Relaxed surfaces of Sc2GeSe (R-3m)

Miller indices refer to the conventional cell with roughly a = 3.9 Å, c = 19.1 Å. A slab's termination, or an adsorbate's site, needn't be the most stable one. Unless it was free, the lattice is the bulk crystal's, which may come from another functional.

A (10-14) slab (3 Ge, 6 Sc and 3 Se atoms), relaxed in r2SCAN:
12
Lattice="3.8742 0 0 0 7.8351 0 0 0 20.5118" pbc="T T F"
Ge 1.937 5.877 7.378
Se 1.937 1.995 7.46
Sc 0 4.028 7.592
Sc 0 7.782 7.624
Sc 1.937 5.968 10.2
Ge 0 0 10.256
Sc 1.937 1.867 10.312
Se 0 3.918 10.256
Sc 0 0.054 12.888
Sc 0 3.808 12.92
Ge 1.937 1.958 13.134
Se 1.937 5.84 13.052

A (10-14) slab with O added as an adsorbate (6 Ge, 1 O, 12 Sc and 6 Se atoms), relaxed in r2SCAN with the first 16 atoms held:
25
Lattice="7.7484 0 0 0 7.8351 0 0 0 20.5118" pbc="T T F"
Ge 1.937 5.877 6.128
Ge 5.811 5.877 6.128
Se 1.937 1.995 6.21
Se 5.811 1.995 6.21
Sc 0 4.028 6.342
Sc 3.874 4.028 6.342
Sc 0 7.782 6.374
Sc 3.874 7.782 6.374
Ge 0 0 9.006
Ge 3.874 0 9.006
Se 0 3.918 9.006
Se 3.874 3.918 9.006
Sc 1.937 5.968 8.95
Sc 5.811 5.968 8.95
Sc 1.937 1.867 9.062
Sc 5.811 1.867 9.062
Sc 0.14 0.073 11.706
Sc 3.733 0.073 11.706
Sc 4.021 3.845 11.654
Sc 7.601 3.846 11.654
Se 1.937 5.606 11.651
Ge 5.811 1.902 11.888
Se 5.811 5.913 11.85
Ge 1.936 2.269 12.008
O 1.936 0.477 12.564

A (10-14) slab with O added as an adsorbate (6 Ge, 1 O, 12 Sc and 6 Se atoms), relaxed in r2SCAN with the first 16 atoms held:
25
Lattice="7.7484 0 0 0 7.8351 0 0 0 20.5118" pbc="T T F"
Ge 1.937 5.877 6.128
Ge 5.811 5.877 6.128
Se 1.937 1.995 6.21
Se 5.811 1.995 6.21
Sc 0 4.028 6.342
Sc 3.874 4.028 6.342
Sc 0 7.782 6.374
Sc 3.874 7.782 6.374
Ge 0 0 9.006
Ge 3.874 0 9.006
Se 0 3.918 9.006
Se 3.874 3.918 9.006
Sc 1.937 5.968 8.95
Sc 5.811 5.968 8.95
Sc 1.937 1.867 9.062
Sc 5.811 1.867 9.062
Sc 0 7.685 11.635
Sc 3.874 0.153 11.684
Sc 3.874 3.66 11.712
Sc 0 3.97 11.655
Se 2.01 5.815 11.832
Se 5.738 5.815 11.832
Ge 1.654 1.924 11.879
Ge 6.094 1.924 11.879
O 3.874 1.924 12.613
